Relaxed crystal structures

K2ZnCl4 (Pnma), relaxed in r2SCAN+rVV10:
{"group": "Pnma", "cell": {"a": 8.83, "b": 7.012, "c": 12.409}, "sites": [["K", "4c", 0.0192, 0.25, 0.1786], ["K", "4c", 0.3846, 0.25, 0.9306], ["Zn", "4c", 0.2838, 0.25, 0.5746], ["Cl", "4c", 0.0362, 0.25, 0.9205], ["Cl", "4c", 0.186, 0.25, 0.4051], ["Cl", "8d", 0.1775, 0.5062, 0.6537]]}

Cs2ZnBr4 (Pnma), relaxed in r2SCAN+rVV10:
{"group": "Pnma", "cell": {"a": 10.167, "b": 7.629, "c": 13.269}, "sites": [["Cs", "4c", 0.0263, 0.25, 0.1657], ["Cs", "4c", 0.3623, 0.25, 0.897], ["Zn", "4c", 0.261, 0.25, 0.5789], ["Br", "4c", -0.0047, 0.25, 0.8939], ["Br", "4c", 0.1887, 0.25, 0.4066], ["Br", "8d", 0.1682, 0.5067, 0.6543]]}

CsZnInCl4 (Pnma), relaxed in r2SCAN+rVV10:
{"group": "Pnma", "cell": {"a": 9.401, "b": 7.137, "c": 12.296}, "sites": [["In", "4c", 0.0273, 0.25, 0.1739], ["Cs", "4c", 0.3774, 0.25, 0.8945], ["Zn", "4c", 0.2815, 0.25, 0.5734], ["Cl", "4c", 0.0201, 0.25, 0.9193], ["Cl", "4c", 0.1753, 0.25, 0.409], ["Cl", "8d", 0.1999, 0.5068, 0.6613]]}

ZnIn2Cl4 (Pnma), relaxed in r2SCAN+rVV10:
{"group": "Pnma", "cell": {"a": 9.029, "b": 7.046, "c": 12.435}, "sites": [["In", "4c", 0.0177, 0.25, 0.179], ["In", "4c", 0.3775, 0.25, 0.9519], ["Zn", "4c", 0.2866, 0.25, 0.5735], ["Cl", "4c", 0.0344, 0.25, 0.9221], ["Cl", "4c", 0.1777, 0.25, 0.4081], ["Cl", "8d", 0.1896, 0.5109, 0.652]]}

NaZnInCl4 (Pnma), relaxed in r2SCAN+rVV10:
{"group": "Pnma", "cell": {"a": 8.704, "b": 7.098, "c": 11.7}, "sites": [["Na", "4c", 0.0105, 0.25, 0.1902], ["In", "4c", 0.3679, 0.25, 0.9437], ["Zn", "4c", 0.2807, 0.25, 0.5807], ["Cl", "4c", 0.0353, 0.25, 0.9503], ["Cl", "4c", 0.1679, 0.25, 0.4055], ["Cl", "8d", 0.2027, 0.5145, 0.6681]]}

KZnGaCl4 (Pnma), relaxed in r2SCAN:
{"group": "Pnma", "cell": {"a": 8.919, "b": 7.086, "c": 12.927}, "sites": [["K", "4c", 0.0025, 0.25, 0.1845], ["Ga", "4c", 0.371, 0.25, 0.9904], ["Zn", "4c", 0.2841, 0.25, 0.5668], ["Cl", "4c", 0.0349, 0.25, 0.9365], ["Cl", "4c", 0.1742, 0.25, 0.408], ["Cl", "8d", 0.1946, 0.511, 0.6491]]}

Hg2ZnCl4 (Pnma), relaxed in r2SCAN+rVV10:
{"group": "Pnma", "cell": {"a": 10.199, "b": 8.834, "c": 9.169}, "sites": [["Hg", "4c", 0.6621, 0.25, 1.0622], ["Hg", "4c", 0.8887, 0.25, 0.9415], ["Zn", "4c", 0.2144, 0.25, 0.0654], ["Cl", "4c", 0.4229, 0.25, -0.0157], ["Cl", "4c", 0.1123, 0.25, 0.8416], ["Cl", "8d", 0.1391, 0.4458, 0.2]]}

KZnInCl4 (Pnma), relaxed in r2SCAN+rVV10:
{"group": "Pnma", "cell": {"a": 8.979, "b": 7.063, "c": 12.366}, "sites": [["K", "4c", 0.0086, 0.25, 0.1823], ["In", "4c", 0.3718, 0.25, 0.9547], ["Zn", "4c", 0.2832, 0.25, 0.5751], ["Cl", "4c", 0.0332, 0.25, 0.9258], ["Cl", "4c", 0.18, 0.25, 0.4069], ["Cl", "8d", 0.1916, 0.5124, 0.6541]]}

KZnInBrCl3 (Pnma), relaxed in r2SCAN:
{"group": "Pnma", "cell": {"a": 9.28, "b": 7.161, "c": 13.068}, "sites": [["K", "4c", 0.002, 0.25, 0.1817], ["In", "4c", 0.3591, 0.25, 0.9694], ["Zn", "4c", 0.2851, 0.25, 0.5785], ["Cl", "4c", 0.027, 0.25, 0.9346], ["Br", "4c", 0.1712, 0.25, 0.4106], ["Cl", "8d", 0.2039, 0.5119, 0.6556]]}

Rb2ZnCl4 (Pnma), relaxed in r2SCAN+rVV10:
{"group": "Pnma", "cell": {"a": 9.222, "b": 7.095, "c": 12.523}, "sites": [["Rb", "4c", 0.0197, 0.25, 0.1744], ["Rb", "4c", 0.3732, 0.25, 0.9141], ["Zn", "4c", 0.2741, 0.25, 0.5766], ["Cl", "4c", 0.0168, 0.25, 0.9092], ["Cl", "4c", 0.1849, 0.25, 0.4079], ["Cl", "8d", 0.176, 0.5059, 0.6544]]}
